Relaxed point defects in Be2SnSiAs4 (P2221)

Each is one defect in a periodic cell, named by the atoms that it adds and removes. Nearby atoms may have rearranged, and its site needn't be the most stable one. Unless it was free, the lattice is the bulk crystal's, which may come from another functional.

One interstitial H atom (As32Be16HSi8Sn8, charge +1), loosely relaxed in HSE06:
65
Lattice="0 10.9185 0 10.9722 0 0 0 5.4593 -10.8954" pbc="T T T"
Be 9.517 10.916 -10.887
As 8.069 9.634 -9.74
As 8.06 15.108 -9.742
As 5.48 6.931 -9.561
As 3.075 9.431 -9.59
As 5.489 12.385 -9.556
As 0.014 6.52 -9.534
As 10.947 12.033 -9.534
As 2.891 15.079 -9.37
H 1.96 10.471 -9.241
Be 1.462 5.449 -8.176
Si 6.793 5.464 -8.178
Sn 9.531 8.184 -8.215
Si 6.801 10.916 -8.187
Be 4.186 13.649 -8.193
Sn 9.509 13.683 -8.177
Be 4.226 8.144 -8.093
Be 1.235 11.114 -7.926
As 2.895 6.725 -7.001
As 2.913 12.213 -6.994
As 5.489 3.985 -6.828
As 10.959 4.39 -6.825
As 5.5 9.459 -6.81
As 10.893 9.802 -6.757
As 8.081 6.755 -6.644
As 8.073 12.208 -6.639
Si 4.182 5.447 -5.456
Be 9.532 5.467 -5.455
Sn 1.432 8.167 -5.462
Be 6.792 8.191 -5.451
Sn 1.414 13.654 -5.463
Be 6.787 13.651 -5.462
Si 4.175 10.908 -5.448
Be 9.491 10.931 -5.408
As 8.09 4.174 -4.313
As 8.062 9.633 -4.269
As 0.01 6.529 -4.094
As 5.487 6.923 -4.107
As 0.013 11.992 -4.09
As 5.488 12.382 -4.108
As 2.891 4.155 -3.918
As 2.89 9.605 -3.924
Be 4.198 2.724 -2.752
Sn 9.538 2.734 -2.758
Si 6.834 5.465 -2.766
Sn 9.551 8.191 -2.752
Be 1.455 5.45 -2.736
Be 4.198 8.188 -2.738
Be 1.456 10.894 -2.741
Si 6.793 10.918 -2.729
As 2.93 1.245 -1.607
As 2.894 6.747 -1.581
As 5.546 3.974 -1.43
As 10.949 4.393 -1.38
As 5.495 9.443 -1.375
As 10.96 9.836 -1.374
As 8.088 1.291 -1.197
As 8.092 6.753 -1.199
Sn 1.372 2.634 -0.138
Si 4.273 5.488 -0.123
Be 6.8 2.729 -0.017
Sn 1.433 8.188 -0.023
Be 6.795 8.192 -0.014
Si 4.179 10.904 -0.018
Be 9.526 10.918 -0.001

One interstitial H atom (As32Be16HSi8Sn8, charge -1), loosely relaxed in HSE06:
65
Lattice="0 10.9185 0 10.9722 0 0 0 5.4593 -10.8954" pbc="T T T"
Si 4.196 5.462 -10.871
Be 9.532 10.923 -10.867
Be 6.807 13.66 -10.885
As 8.075 9.642 -9.717
As 8.075 15.111 -9.715
As 10.971 6.537 -9.565
As 5.52 6.929 -9.536
As 0.029 12.005 -9.538
As 5.495 12.402 -9.53
As 2.898 9.632 -9.38
As 2.9 15.059 -9.364
Be 1.45 5.465 -8.218
Be 4.208 8.209 -8.213
Sn 9.552 8.193 -8.185
Be 1.462 10.923 -8.171
Si 6.801 10.929 -8.164
Sn 9.551 13.661 -8.189
Si 6.76 5.421 -8.129
Be 4.229 13.685 -8.131
As 2.88 6.785 -7.134
As 2.921 12.205 -7.018
As 0.008 4.383 -6.82
As 5.497 9.451 -6.81
As 10.948 9.861 -6.817
As 5.378 4.105 -6.725
As 8.087 6.747 -6.643
As 8.071 12.242 -6.63
Be 6.744 2.789 -5.487
Sn 1.441 8.168 -5.52
Si 4.183 10.931 -5.452
Be 9.517 10.943 -5.451
Sn 1.441 13.626 -5.467
Be 9.53 5.463 -5.448
Be 6.827 8.203 -5.447
Si 3.897 5.747 -5.211
H 2.975 6.676 -4.367
As 8.08 4.173 -4.289
As 8.094 9.65 -4.276
As 0.031 6.522 -4.114
As 0.014 11.987 -4.101
As 5.507 12.39 -4.101
As 5.585 6.972 -4.039
As 2.904 9.606 -3.94
As 2.868 4.055 -3.842
Sn 9.567 8.179 -2.757
Be 4.208 2.683 -2.704
Sn 9.556 2.736 -2.749
Be 1.457 5.414 -2.724
Si 6.84 5.465 -2.716
Be 4.236 8.199 -2.723
Be 1.47 10.904 -2.738
Si 6.805 10.921 -2.726
As 2.929 6.725 -1.594
As 2.918 1.255 -1.543
As 5.501 3.999 -1.37
As 10.947 4.383 -1.352
As 10.971 9.833 -1.377
As 5.499 9.463 -1.348
As 8.092 1.302 -1.199
As 8.112 6.762 -1.169
Sn 1.434 2.72 -0.029
Be 6.801 2.741 -0.007
Si 4.188 5.479 -0.009
Sn 1.452 8.165 -0.045
Be 9.519 10.919 -0.009
